Relaxed surfaces of Sb2Ge3O9 (P63/m)

Miller indices refer to the conventional cell with roughly a = 7.0 Å, c = 9.6 Å. A slab's termination, or an adsorbate's site, needn't be the most stable one. Unless it was free, the lattice is the bulk crystal's, which may come from another functional.

A (0001) slab (12 Ge, 36 O and 8 Sb atoms), relaxed in r2SCAN:
56
Lattice="7.1166 0 0 -3.5583 6.1632 0 0 0 33.8938" pbc="T T F"
Sb 0 4.109 7.238
O -0.765 2.603 8.196
O 1.687 4.199 8.196
O -0.921 5.525 8.196
O 5.503 0.43 9.729
O 1.179 1.182 9.729
Ge -0.473 1.761 9.692
O 3.993 4.551 9.729
Ge 2.27 4.873 9.692
Ge -1.797 5.692 9.692
O -0.871 2.701 11.094
O 1.655 4.058 11.094
O -0.783 5.567 11.094
Sb 3.558 2.054 11.975
Sb 0 4.109 12.204
O 4.397 0.614 13.075
O 1.891 2.048 13.075
O 4.387 3.501 13.075
Ge 5.352 0.497 14.521
Ge 1.313 1.279 14.521
O -0.418 1.617 14.52
Ge 4.01 4.386 14.521
O 2.367 4.993 14.52
O -1.949 5.716 14.52
O 4.394 0.613 15.966
O 1.892 2.051 15.966
O 4.388 3.499 15.966
Sb 0 4.109 16.834
Sb 3.558 2.054 17.06
O -0.83 2.664 17.928
O 1.666 4.112 17.928
O -0.836 5.55 17.928
O 5.507 0.447 19.374
O 1.192 1.171 19.374
Ge -0.451 1.777 19.373
O 3.976 4.546 19.374
Ge 2.245 4.884 19.373
Ge -1.794 5.666 19.373
O -0.828 2.662 20.818
O 1.667 4.115 20.818
O -0.839 5.55 20.818
Sb 3.558 2.054 21.69
Sb 0 4.109 21.919
O 4.342 0.596 22.8
O 1.904 2.105 22.8
O 4.43 3.462 22.8
Ge 5.355 0.471 24.201
Ge 1.288 1.29 24.201
O -0.435 1.612 24.165
Ge 4.031 4.402 24.201
O 2.379 4.981 24.165
O -1.945 5.733 24.165
O 4.48 0.639 25.698
O 1.872 1.964 25.698
O 4.324 3.56 25.698
Sb 3.558 2.054 26.655
